Relaxed structures from a DFT study of atomic O adsorbed on Ir(111) precovered with 5.0 O per nm²

They can include metastable forms and reference structures, such as a clean host or a free molecule. Learned potentials proposed many of the starting structures, and made any amorphous part.

A slab (Ir150O8), relaxed in rev-vdW-DF2 with the first 100 atoms held:
158
Lattice="13.643 0 0 -6.8215 11.8152 0 0 0 27.5" pbc="T T F"
Ir 1.364 0.788 6
Ir 4.093 0.788 6
Ir 6.821 0.788 6
Ir 9.55 0.788 6
Ir 12.279 0.788 6
Ir 0 3.151 6
Ir 2.729 3.151 6
Ir 5.457 3.151 6
Ir 8.186 3.151 6
Ir 10.914 3.151 6
Ir -1.364 5.514 6
Ir 1.364 5.514 6
Ir 4.093 5.514 6
Ir 6.822 5.514 6
Ir 9.55 5.514 6
Ir -2.729 7.877 6
Ir 0 7.877 6
Ir 2.729 7.877 6
Ir 5.457 7.877 6
Ir 8.186 7.877 6
Ir -4.093 10.24 6
Ir -1.364 10.24 6
Ir 1.364 10.24 6
Ir 4.093 10.24 6
Ir 6.822 10.24 6
Ir 0 0 8.228
Ir 2.729 0 8.228
Ir 5.457 0 8.228
Ir 8.186 0 8.228
Ir 10.914 0 8.228
Ir -1.364 2.363 8.228
Ir 1.364 2.363 8.228
Ir 4.093 2.363 8.228
Ir 6.822 2.363 8.228
Ir 9.55 2.363 8.228
Ir -2.729 4.726 8.228
Ir 0 4.726 8.228
Ir 2.729 4.726 8.228
Ir 5.457 4.726 8.228
Ir 8.186 4.726 8.228
Ir -4.093 7.089 8.228
Ir -1.364 7.089 8.228
Ir 1.364 7.089 8.228
Ir 4.093 7.089 8.228
Ir 6.821 7.089 8.228
Ir -5.457 9.452 8.228
Ir -2.729 9.452 8.228
Ir 0 9.452 8.228
Ir 2.729 9.452 8.228
Ir 5.457 9.452 8.228
Ir 0 1.575 10.456
Ir 2.729 1.575 10.456
Ir 5.457 1.575 10.456
Ir 8.186 1.575 10.456
Ir 10.914 1.575 10.456
Ir -1.364 3.938 10.456
Ir 1.364 3.938 10.456
Ir 4.093 3.938 10.456
Ir 6.822 3.938 10.456
Ir 9.55 3.938 10.456
Ir -2.729 6.301 10.456
Ir 0 6.301 10.456
Ir 2.729 6.301 10.456
Ir 5.457 6.301 10.456
Ir 8.186 6.301 10.456
Ir -4.093 8.665 10.456
Ir -1.364 8.665 10.456
Ir 1.364 8.665 10.456
Ir 4.093 8.665 10.456
Ir 6.821 8.665 10.456
Ir -5.457 11.027 10.456
Ir -2.729 11.027 10.456
Ir 0 11.027 10.456
Ir 2.729 11.027 10.456
Ir 5.457 11.027 10.456
Ir 1.364 0.788 12.684
Ir 4.093 0.788 12.684
Ir 6.821 0.788 12.684
Ir 9.55 0.788 12.684
Ir 12.279 0.788 12.684
Ir 0 3.151 12.684
Ir 2.729 3.151 12.684
Ir 5.457 3.151 12.684
Ir 8.186 3.151 12.684
Ir 10.914 3.151 12.684
Ir -1.364 5.514 12.684
Ir 1.364 5.514 12.684
Ir 4.093 5.514 12.684
Ir 6.822 5.514 12.684
Ir 9.55 5.514 12.684
Ir -2.729 7.877 12.684
Ir 0 7.877 12.684
Ir 2.729 7.877 12.684
Ir 5.457 7.877 12.684
Ir 8.186 7.877 12.684
Ir -4.093 10.24 12.684
Ir -1.364 10.24 12.684
Ir 1.364 10.24 12.684
Ir 4.093 10.24 12.684
Ir 6.822 10.24 12.684
Ir 5.459 0.007 14.876
Ir 10.923 0.008 14.928
Ir -1.363 2.374 14.904
Ir 1.38 2.355 14.91
Ir 4.098 2.374 14.901
Ir 6.815 2.367 14.916
Ir 9.544 2.359 14.887
Ir -2.73 4.731 14.873
Ir -0.016 4.718 14.909
Ir 2.73 4.728 14.882
Ir 5.461 4.726 14.877
Ir 8.192 4.717 14.906
Ir -1.363 7.106 14.907
Ir 1.366 7.072 14.919
Ir 4.104 7.095 14.925
Ir 6.818 7.087 14.929
Ir 9.546 7.076 14.916
Ir 5.455 9.448 14.878
Ir 8.186 9.447 14.886
Ir -2.728 9.464 14.9
Ir 0.004 9.452 14.879
Ir 2.73 9.451 14.885
Ir -4.093 11.802 14.923
Ir 1.365 11.798 14.917
Ir 6.811 11.806 14.909
Ir 8.123 1.541 17.059
Ir 0.036 1.592 17.069
Ir 2.704 1.603 17.119
Ir 5.473 1.646 17.147
Ir 10.92 1.584 17.118
Ir 1.363 3.897 17.073
Ir 6.852 3.872 17.149
Ir 9.548 3.924 17.134
Ir 4.071 3.952 17.132
Ir -2.767 6.344 17.15
Ir 0.045 6.324 17.135
Ir 2.684 6.317 17.128
Ir 8.239 6.307 17.125
Ir -4.08 8.623 17.064
Ir 1.356 8.617 17.063
Ir -1.354 8.689 17.105
Ir 4.077 8.668 17.136
Ir 6.838 8.66 17.138
Ir -5.454 11.015 17.118
Ir 2.69 11.065 17.132
Ir -1.325 3.919 17.21
Ir 5.448 6.393 17.211
Ir -2.789 10.998 17.218
Ir 0.071 11.014 17.158
Ir 5.456 11.1 17.211
O 4.085 0.872 18.426
O 4.022 5.509 18.44
O 6.882 5.472 18.404
O -1.363 5.609 18.418
O -1.299 10.23 18.441
O 4.012 10.236 18.437
O 10.86 3.114 18.461
O 6.871 10.214 18.452

A slab (Ir150O8), relaxed in rev-vdW-DF2 with the first 100 atoms held:
158
Lattice="13.643 0 0 -6.8215 11.8152 0 0 0 27.5" pbc="T T F"
Ir 1.364 0.788 6
Ir 4.093 0.788 6
Ir 6.821 0.788 6
Ir 9.55 0.788 6
Ir 12.279 0.788 6
Ir 0 3.151 6
Ir 2.729 3.151 6
Ir 5.457 3.151 6
Ir 8.186 3.151 6
Ir 10.914 3.151 6
Ir -1.364 5.514 6
Ir 1.364 5.514 6
Ir 4.093 5.514 6
Ir 6.822 5.514 6
Ir 9.55 5.514 6
Ir -2.729 7.877 6
Ir 0 7.877 6
Ir 2.729 7.877 6
Ir 5.457 7.877 6
Ir 8.186 7.877 6
Ir -4.093 10.24 6
Ir -1.364 10.24 6
Ir 1.364 10.24 6
Ir 4.093 10.24 6
Ir 6.822 10.24 6
Ir 0 0 8.228
Ir 2.729 0 8.228
Ir 5.457 0 8.228
Ir 8.186 0 8.228
Ir 10.914 0 8.228
Ir -1.364 2.363 8.228
Ir 1.364 2.363 8.228
Ir 4.093 2.363 8.228
Ir 6.822 2.363 8.228
Ir 9.55 2.363 8.228
Ir -2.729 4.726 8.228
Ir 0 4.726 8.228
Ir 2.729 4.726 8.228
Ir 5.457 4.726 8.228
Ir 8.186 4.726 8.228
Ir -4.093 7.089 8.228
Ir -1.364 7.089 8.228
Ir 1.364 7.089 8.228
Ir 4.093 7.089 8.228
Ir 6.821 7.089 8.228
Ir -5.457 9.452 8.228
Ir -2.729 9.452 8.228
Ir 0 9.452 8.228
Ir 2.729 9.452 8.228
Ir 5.457 9.452 8.228
Ir 0 1.575 10.456
Ir 2.729 1.575 10.456
Ir 5.457 1.575 10.456
Ir 8.186 1.575 10.456
Ir 10.914 1.575 10.456
Ir -1.364 3.938 10.456
Ir 1.364 3.938 10.456
Ir 4.093 3.938 10.456
Ir 6.822 3.938 10.456
Ir 9.55 3.938 10.456
Ir -2.729 6.301 10.456
Ir 0 6.301 10.456
Ir 2.729 6.301 10.456
Ir 5.457 6.301 10.456
Ir 8.186 6.301 10.456
Ir -4.093 8.665 10.456
Ir -1.364 8.665 10.456
Ir 1.364 8.665 10.456
Ir 4.093 8.665 10.456
Ir 6.821 8.665 10.456
Ir -5.457 11.027 10.456
Ir -2.729 11.027 10.456
Ir 0 11.027 10.456
Ir 2.729 11.027 10.456
Ir 5.457 11.027 10.456
Ir 1.364 0.788 12.684
Ir 4.093 0.788 12.684
Ir 6.821 0.788 12.684
Ir 9.55 0.788 12.684
Ir 12.279 0.788 12.684
Ir 0 3.151 12.684
Ir 2.729 3.151 12.684
Ir 5.457 3.151 12.684
Ir 8.186 3.151 12.684
Ir 10.914 3.151 12.684
Ir -1.364 5.514 12.684
Ir 1.364 5.514 12.684
Ir 4.093 5.514 12.684
Ir 6.822 5.514 12.684
Ir 9.55 5.514 12.684
Ir -2.729 7.877 12.684
Ir 0 7.877 12.684
Ir 2.729 7.877 12.684
Ir 5.457 7.877 12.684
Ir 8.186 7.877 12.684
Ir -4.093 10.24 12.684
Ir -1.364 10.24 12.684
Ir 1.364 10.24 12.684
Ir 4.093 10.24 12.684
Ir 6.822 10.24 12.684
Ir 2.728 0.018 14.911
Ir 5.459 0.001 14.885
Ir 10.916 0.016 14.9
Ir -1.353 2.365 14.905
Ir 1.36 2.368 14.878
Ir 4.093 2.351 14.922
Ir 6.822 2.379 14.905
Ir 9.54 2.356 14.902
Ir -2.722 4.736 14.904
Ir 0 4.726 14.924
Ir 2.724 4.73 14.887
Ir 5.441 4.72 14.907
Ir 8.199 4.719 14.902
Ir -1.365 7.084 14.88
Ir 1.363 7.083 14.889
Ir 4.107 7.097 14.914
Ir 6.82 7.089 14.88
Ir 9.537 7.081 14.906
Ir -2.715 9.443 14.911
Ir 2.717 9.44 14.906
Ir -5.44 9.462 14.921
Ir -0.007 9.458 14.921
Ir 5.455 9.452 14.882
Ir 1.376 11.808 14.907
Ir 6.81 11.804 14.906
Ir -0.021 1.544 17.131
Ir 5.469 1.582 17.133
Ir 8.183 1.575 17.12
Ir 10.918 1.586 17.117
Ir 4.091 3.926 17.11
Ir 9.562 3.933 17.121
Ir -1.314 3.966 17.139
Ir 6.826 3.953 17.114
Ir -2.765 6.3 17.127
Ir 2.782 6.331 17.07
Ir 5.422 6.333 17.148
Ir 8.169 6.285 17.116
Ir 4.102 8.621 17.143
Ir -4.136 8.685 17.132
Ir 1.349 8.666 17.105
Ir 6.866 8.687 17.072
Ir -5.459 10.984 17.127
Ir -2.722 11.03 17.077
Ir 0.013 11.036 17.128
Ir 2.743 11.023 17.118
Ir 5.432 11.019 17.114
Ir 2.789 1.552 17.209
Ir 1.323 3.991 17.166
Ir 0.029 6.24 17.164
Ir -1.353 8.726 17.213
O 1.322 0.735 18.432
O 2.699 3.235 18.439
O 10.937 3.166 18.438
O 6.792 5.528 18.443
O 0.057 7.814 18.444
O -2.801 7.873 18.431
O 4.087 10.213 18.444
O 6.826 0.795 18.457

A slab (Ir150O8), relaxed in rev-vdW-DF2 with the first 100 atoms held:
158
Lattice="13.643 0 0 -6.8215 11.8152 0 0 0 27.5" pbc="T T F"
Ir 1.364 0.788 6
Ir 4.093 0.788 6
Ir 6.821 0.788 6
Ir 9.55 0.788 6
Ir 12.279 0.788 6
Ir 0 3.151 6
Ir 2.729 3.151 6
Ir 5.457 3.151 6
Ir 8.186 3.151 6
Ir 10.914 3.151 6
Ir -1.364 5.514 6
Ir 1.364 5.514 6
Ir 4.093 5.514 6
Ir 6.822 5.514 6
Ir 9.55 5.514 6
Ir -2.729 7.877 6
Ir 0 7.877 6
Ir 2.729 7.877 6
Ir 5.457 7.877 6
Ir 8.186 7.877 6
Ir -4.093 10.24 6
Ir -1.364 10.24 6
Ir 1.364 10.24 6
Ir 4.093 10.24 6
Ir 6.822 10.24 6
Ir 0 0 8.228
Ir 2.729 0 8.228
Ir 5.457 0 8.228
Ir 8.186 0 8.228
Ir 10.914 0 8.228
Ir -1.364 2.363 8.228
Ir 1.364 2.363 8.228
Ir 4.093 2.363 8.228
Ir 6.822 2.363 8.228
Ir 9.55 2.363 8.228
Ir -2.729 4.726 8.228
Ir 0 4.726 8.228
Ir 2.729 4.726 8.228
Ir 5.457 4.726 8.228
Ir 8.186 4.726 8.228
Ir -4.093 7.089 8.228
Ir -1.364 7.089 8.228
Ir 1.364 7.089 8.228
Ir 4.093 7.089 8.228
Ir 6.821 7.089 8.228
Ir -5.457 9.452 8.228
Ir -2.729 9.452 8.228
Ir 0 9.452 8.228
Ir 2.729 9.452 8.228
Ir 5.457 9.452 8.228
Ir 0 1.575 10.456
Ir 2.729 1.575 10.456
Ir 5.457 1.575 10.456
Ir 8.186 1.575 10.456
Ir 10.914 1.575 10.456
Ir -1.364 3.938 10.456
Ir 1.364 3.938 10.456
Ir 4.093 3.938 10.456
Ir 6.822 3.938 10.456
Ir 9.55 3.938 10.456
Ir -2.729 6.301 10.456
Ir 0 6.301 10.456
Ir 2.729 6.301 10.456
Ir 5.457 6.301 10.456
Ir 8.186 6.301 10.456
Ir -4.093 8.665 10.456
Ir -1.364 8.665 10.456
Ir 1.364 8.665 10.456
Ir 4.093 8.665 10.456
Ir 6.821 8.665 10.456
Ir -5.457 11.027 10.456
Ir -2.729 11.027 10.456
Ir 0 11.027 10.456
Ir 2.729 11.027 10.456
Ir 5.457 11.027 10.456
Ir 1.364 0.788 12.684
Ir 4.093 0.788 12.684
Ir 6.821 0.788 12.684
Ir 9.55 0.788 12.684
Ir 12.279 0.788 12.684
Ir 0 3.151 12.684
Ir 2.729 3.151 12.684
Ir 5.457 3.151 12.684
Ir 8.186 3.151 12.684
Ir 10.914 3.151 12.684
Ir -1.364 5.514 12.684
Ir 1.364 5.514 12.684
Ir 4.093 5.514 12.684
Ir 6.822 5.514 12.684
Ir 9.55 5.514 12.684
Ir -2.729 7.877 12.684
Ir 0 7.877 12.684
Ir 2.729 7.877 12.684
Ir 5.457 7.877 12.684
Ir 8.186 7.877 12.684
Ir -4.093 10.24 12.684
Ir -1.364 10.24 12.684
Ir 1.364 10.24 12.684
Ir 4.093 10.24 12.684
Ir 6.822 10.24 12.684
Ir 0 0.003 14.875
Ir 2.721 0.006 14.921
Ir 8.189 0.001 14.878
Ir -1.369 2.38 14.907
Ir 1.356 2.353 14.899
Ir 4.102 2.351 14.907
Ir 6.829 2.377 14.903
Ir 9.552 2.35 14.926
Ir -2.727 4.742 14.908
Ir 0.016 4.722 14.903
Ir 2.727 4.726 14.882
Ir 5.444 4.72 14.896
Ir 8.185 4.725 14.885
Ir -1.362 7.092 14.88
Ir 1.356 7.096 14.925
Ir 4.106 7.084 14.907
Ir 6.823 7.104 14.907
Ir 9.55 7.072 14.919
Ir -5.439 9.448 14.909
Ir -2.727 9.454 14.884
Ir -0.007 9.459 14.925
Ir 2.727 9.45 14.887
Ir 5.459 9.467 14.906
Ir -1.353 11.81 14.909
Ir 4.095 11.805 14.922
Ir 2.697 1.532 17.131
Ir -0.023 1.601 17.132
Ir 5.473 1.591 17.109
Ir 8.204 1.62 17.14
Ir 10.852 1.577 17.126
Ir 1.37 3.909 17.12
Ir 4.084 3.921 17.125
Ir 9.554 3.892 17.076
Ir -1.352 3.958 17.1
Ir 6.793 3.958 17.119
Ir 0.063 6.294 17.145
Ir 2.721 6.346 17.067
Ir 5.406 6.299 17.135
Ir 8.168 6.302 17.127
Ir -4.096 8.641 17.107
Ir 1.328 8.614 17.13
Ir 4.107 8.619 17.072
Ir -1.383 8.683 17.14
Ir 6.827 8.676 17.103
Ir -5.41 11.03 17.147
Ir 2.74 10.992 17.141
Ir -2.768 11.057 17.07
Ir -2.807 6.267 17.226
Ir -0.068 10.983 17.22
Ir 5.391 10.993 17.214
O 6.833 0.851 18.439
O 12.241 0.866 18.438
O 2.727 3.128 18.443
O -1.302 5.497 18.436
O 6.793 5.528 18.443
O 1.409 10.176 18.441
O 6.884 10.224 18.441
O -2.745 7.947 18.464

A slab (Ir150O8), relaxed in rev-vdW-DF2 with the first 100 atoms held:
158
Lattice="13.643 0 0 -6.8215 11.8152 0 0 0 27.5" pbc="T T F"
Ir 1.364 0.788 6
Ir 4.093 0.788 6
Ir 6.821 0.788 6
Ir 9.55 0.788 6
Ir 12.279 0.788 6
Ir 0 3.151 6
Ir 2.729 3.151 6
Ir 5.457 3.151 6
Ir 8.186 3.151 6
Ir 10.914 3.151 6
Ir -1.364 5.514 6
Ir 1.364 5.514 6
Ir 4.093 5.514 6
Ir 6.822 5.514 6
Ir 9.55 5.514 6
Ir -2.729 7.877 6
Ir 0 7.877 6
Ir 2.729 7.877 6
Ir 5.457 7.877 6
Ir 8.186 7.877 6
Ir -4.093 10.24 6
Ir -1.364 10.24 6
Ir 1.364 10.24 6
Ir 4.093 10.24 6
Ir 6.822 10.24 6
Ir 0 0 8.228
Ir 2.729 0 8.228
Ir 5.457 0 8.228
Ir 8.186 0 8.228
Ir 10.914 0 8.228
Ir -1.364 2.363 8.228
Ir 1.364 2.363 8.228
Ir 4.093 2.363 8.228
Ir 6.822 2.363 8.228
Ir 9.55 2.363 8.228
Ir -2.729 4.726 8.228
Ir 0 4.726 8.228
Ir 2.729 4.726 8.228
Ir 5.457 4.726 8.228
Ir 8.186 4.726 8.228
Ir -4.093 7.089 8.228
Ir -1.364 7.089 8.228
Ir 1.364 7.089 8.228
Ir 4.093 7.089 8.228
Ir 6.821 7.089 8.228
Ir -5.457 9.452 8.228
Ir -2.729 9.452 8.228
Ir 0 9.452 8.228
Ir 2.729 9.452 8.228
Ir 5.457 9.452 8.228
Ir 0 1.575 10.456
Ir 2.729 1.575 10.456
Ir 5.457 1.575 10.456
Ir 8.186 1.575 10.456
Ir 10.914 1.575 10.456
Ir -1.364 3.938 10.456
Ir 1.364 3.938 10.456
Ir 4.093 3.938 10.456
Ir 6.822 3.938 10.456
Ir 9.55 3.938 10.456
Ir -2.729 6.301 10.456
Ir 0 6.301 10.456
Ir 2.729 6.301 10.456
Ir 5.457 6.301 10.456
Ir 8.186 6.301 10.456
Ir -4.093 8.665 10.456
Ir -1.364 8.665 10.456
Ir 1.364 8.665 10.456
Ir 4.093 8.665 10.456
Ir 6.821 8.665 10.456
Ir -5.457 11.027 10.456
Ir -2.729 11.027 10.456
Ir 0 11.027 10.456
Ir 2.729 11.027 10.456
Ir 5.457 11.027 10.456
Ir 1.364 0.788 12.684
Ir 4.093 0.788 12.684
Ir 6.821 0.788 12.684
Ir 9.55 0.788 12.684
Ir 12.279 0.788 12.684
Ir 0 3.151 12.684
Ir 2.729 3.151 12.684
Ir 5.457 3.151 12.684
Ir 8.186 3.151 12.684
Ir 10.914 3.151 12.684
Ir -1.364 5.514 12.684
Ir 1.364 5.514 12.684
Ir 4.093 5.514 12.684
Ir 6.822 5.514 12.684
Ir 9.55 5.514 12.684
Ir -2.729 7.877 12.684
Ir 0 7.877 12.684
Ir 2.729 7.877 12.684
Ir 5.457 7.877 12.684
Ir 8.186 7.877 12.684
Ir -4.093 10.24 12.684
Ir -1.364 10.24 12.684
Ir 1.364 10.24 12.684
Ir 4.093 10.24 12.684
Ir 6.822 10.24 12.684
Ir 2.725 0.001 14.925
Ir 8.188 0.015 14.911
Ir -1.364 2.378 14.906
Ir 1.365 2.362 14.88
Ir 4.091 2.362 14.887
Ir 6.819 2.378 14.901
Ir 9.553 2.36 14.882
Ir 0.008 4.721 14.904
Ir 2.733 4.744 14.911
Ir 5.46 4.713 14.92
Ir 8.186 4.736 14.879
Ir 10.903 4.722 14.906
Ir -4.092 7.087 14.92
Ir -1.369 7.087 14.887
Ir 1.354 7.093 14.913
Ir 4.109 7.082 14.908
Ir 6.828 7.103 14.907
Ir -2.731 9.446 14.889
Ir 0.017 9.447 14.913
Ir 5.446 9.443 14.905
Ir 8.187 9.448 14.88
Ir 2.728 9.455 14.875
Ir -6.814 11.806 14.908
Ir -1.365 11.798 14.917
Ir 4.099 11.802 14.914
Ir 5.466 1.527 17.067
Ir 10.955 1.546 17.061
Ir -0.023 1.602 17.069
Ir 2.71 1.588 17.129
Ir 8.184 1.592 17.104
Ir -1.377 3.905 17.129
Ir 1.368 3.932 17.122
Ir 4.083 3.938 17.129
Ir 9.563 3.91 17.136
Ir -0.006 6.284 17.129
Ir 2.718 6.31 17.097
Ir 5.465 6.291 17.105
Ir 4.095 8.64 17.129
Ir -1.358 8.659 17.076
Ir 6.784 8.674 17.122
Ir -0.059 11.047 17.136
Ir 5.393 11.023 17.136
Ir -2.699 11.05 17.124
Ir 2.766 11.09 17.15
Ir 6.754 3.898 17.221
Ir -2.794 6.304 17.154
Ir 8.222 6.363 17.154
Ir -4.067 8.591 17.164
Ir 1.309 8.618 17.212
Ir -5.462 11.107 17.21
O -1.397 5.507 18.421
O 6.84 5.593 18.436
O -4.027 10.188 18.412
O 6.752 10.241 18.436
O 1.356 10.324 18.4
O 8.229 3.118 18.456
O 2.725 3.157 18.459
O 2.777 7.838 18.464

A slab (Ir150O9), relaxed in rev-vdW-DF2 with the first 100 atoms held:
159
Lattice="13.643 0 0 -6.8215 11.8152 0 0 0 25" pbc="T T F"
Ir 1.364 0.788 6
Ir 4.093 0.788 6
Ir 6.821 0.788 6
Ir 9.55 0.788 6
Ir 12.279 0.788 6
Ir 0 3.151 6
Ir 2.729 3.151 6
Ir 5.457 3.151 6
Ir 8.186 3.151 6
Ir 10.914 3.151 6
Ir -1.364 5.514 6
Ir 1.364 5.514 6
Ir 4.093 5.514 6
Ir 6.822 5.514 6
Ir 9.55 5.514 6
Ir -2.729 7.877 6
Ir 0 7.877 6
Ir 2.729 7.877 6
Ir 5.457 7.877 6
Ir 8.186 7.877 6
Ir -4.093 10.24 6
Ir -1.364 10.24 6
Ir 1.364 10.24 6
Ir 4.093 10.24 6
Ir 6.822 10.24 6
Ir 0 0 8.228
Ir 2.729 0 8.228
Ir 5.457 0 8.228
Ir 8.186 0 8.228
Ir 10.914 0 8.228
Ir -1.364 2.363 8.228
Ir 1.364 2.363 8.228
Ir 4.093 2.363 8.228
Ir 6.822 2.363 8.228
Ir 9.55 2.363 8.228
Ir -2.729 4.726 8.228
Ir 0 4.726 8.228
Ir 2.729 4.726 8.228
Ir 5.457 4.726 8.228
Ir 8.186 4.726 8.228
Ir -4.093 7.089 8.228
Ir -1.364 7.089 8.228
Ir 1.364 7.089 8.228
Ir 4.093 7.089 8.228
Ir 6.821 7.089 8.228
Ir -5.457 9.452 8.228
Ir -2.729 9.452 8.228
Ir 0 9.452 8.228
Ir 2.729 9.452 8.228
Ir 5.457 9.452 8.228
Ir 0 1.575 10.456
Ir 2.729 1.575 10.456
Ir 5.457 1.575 10.456
Ir 8.186 1.575 10.456
Ir 10.914 1.575 10.456
Ir -1.364 3.938 10.456
Ir 1.364 3.938 10.456
Ir 4.093 3.938 10.456
Ir 6.822 3.938 10.456
Ir 9.55 3.938 10.456
Ir -2.729 6.301 10.456
Ir 0 6.301 10.456
Ir 2.729 6.301 10.456
Ir 5.457 6.301 10.456
Ir 8.186 6.301 10.456
Ir -4.093 8.665 10.456
Ir -1.364 8.665 10.456
Ir 1.364 8.665 10.456
Ir 4.093 8.665 10.456
Ir 6.821 8.665 10.456
Ir -5.457 11.027 10.456
Ir -2.729 11.027 10.456
Ir 0 11.027 10.456
Ir 2.729 11.027 10.456
Ir 5.457 11.027 10.456
Ir 1.364 0.788 12.684
Ir 4.093 0.788 12.684
Ir 6.821 0.788 12.684
Ir 9.55 0.788 12.684
Ir 12.279 0.788 12.684
Ir 0 3.151 12.684
Ir 2.729 3.151 12.684
Ir 5.457 3.151 12.684
Ir 8.186 3.151 12.684
Ir 10.914 3.151 12.684
Ir -1.364 5.514 12.684
Ir 1.364 5.514 12.684
Ir 4.093 5.514 12.684
Ir 6.822 5.514 12.684
Ir 9.55 5.514 12.684
Ir -2.729 7.877 12.684
Ir 0 7.877 12.684
Ir 2.729 7.877 12.684
Ir 5.457 7.877 12.684
Ir 8.186 7.877 12.684
Ir -4.093 10.24 12.684
Ir -1.364 10.24 12.684
Ir 1.364 10.24 12.684
Ir 4.093 10.24 12.684
Ir 6.822 10.24 12.684
Ir 2.732 0.014 14.902
Ir 8.187 0.004 14.875
Ir 10.901 0.01 14.918
Ir 9.553 2.346 14.922
Ir -1.364 2.366 14.869
Ir 1.353 2.355 14.902
Ir 4.105 2.358 14.909
Ir 6.825 2.38 14.907
Ir -2.727 4.735 14.895
Ir -0.003 4.723 14.933
Ir 2.722 4.724 14.878
Ir 5.449 4.733 14.915
Ir 8.2 4.72 14.905
Ir -4.095 7.092 14.928
Ir -1.369 7.089 14.853
Ir 1.352 7.098 14.929
Ir 4.105 7.079 14.901
Ir 6.824 7.089 14.876
Ir -2.727 9.449 14.894
Ir 2.742 9.444 14.901
Ir 8.175 9.444 14.895
Ir -0.002 9.466 14.917
Ir 5.459 9.471 14.903
Ir -6.807 11.809 14.899
Ir -1.364 11.803 14.917
Ir 0.013 1.544 17.126
Ir 2.714 1.585 17.112
Ir 5.451 1.567 17.106
Ir 8.167 1.601 17.135
Ir -1.336 3.935 17.14
Ir 1.315 3.929 17.139
Ir 4.083 3.929 17.131
Ir 9.562 3.919 17.105
Ir 6.805 3.952 17.094
Ir -2.768 6.33 17.129
Ir 0.023 6.261 17.14
Ir 2.695 6.319 17.072
Ir 8.249 6.292 17.147
Ir -4.156 8.637 17.128
Ir -1.36 8.647 17.121
Ir 1.388 8.647 17.103
Ir 4.104 8.655 17.101
Ir 6.801 8.687 17.127
Ir -5.451 11.014 17.113
Ir -2.742 11.01 17.122
Ir 2.744 11 17.136
Ir 5.453 11.039 17.093
Ir 10.829 1.526 17.229
Ir 5.392 6.258 17.221
Ir -0.078 10.987 17.223
O 2.708 3.157 18.444
O 10.922 3.213 18.448
O 6.893 5.485 18.442
O -1.352 7.053 18.424
O -4.105 10.225 18.445
O 1.406 10.196 18.442
O 12.321 0.749 18.452
O 6.806 0.859 18.458
O 5.442 7.936 18.453
